Relaxed crystal structures

Al2O3 (R-3), relaxed in r2SCAN:
{"group": "R-3", "cell": {"a": 8.017, "c": 9.458}, "sites": [["Al", "18f", 0.0421, 0.2663, 0.206], ["Al", "3a", 0, 0, 0], ["Al", "3b", 0, 0, 0.5], ["O", "18f", 0.0184, 0.2084, 0.3959], ["O", "18f", 0.0219, 0.1884, 0.8748]]}

Sc3AlO6 (R-3), relaxed in PBEsol:
{"group": "R-3", "cell": {"a": 8.656, "c": 10.071}, "sites": [["Sc", "18f", 0.0423, 0.268, 0.205], ["Al", "3a", 0, 0, 0], ["Al", "3b", 0, 0, 0.5], ["O", "18f", 0.0263, 0.203, 0.4011], ["O", "18f", 0.0271, 0.185, 0.8837]]}

Lu3AlO6 (R-3), relaxed in PBEsol:
{"group": "R-3", "cell": {"a": 9.038, "c": 10.403}, "sites": [["Lu", "18f", 0.0418, 0.268, 0.2035], ["Al", "3a", 0, 0, 0], ["Al", "3b", 0, 0, 0.5], ["O", "18f", 0.0275, 0.1822, 0.8883], ["O", "18f", 0.0273, 0.1983, 0.4029]]}
